Relaxed crystal structures

MgCd2ZnSe4 (I-4), relaxed in HSE06:
{"group": "I-4", "cell": {"a": 5.985, "c": 11.943}, "sites": [["Mg", "2a", 0, 0, 0], ["Cd", "2b", 0, 0, 0.5], ["Cd", "2c", 0, 0.5, 0.25], ["Zn", "2d", 0, 0.5, 0.75], ["Se", "8g", 0.2312, 0.2571, 0.872]]}
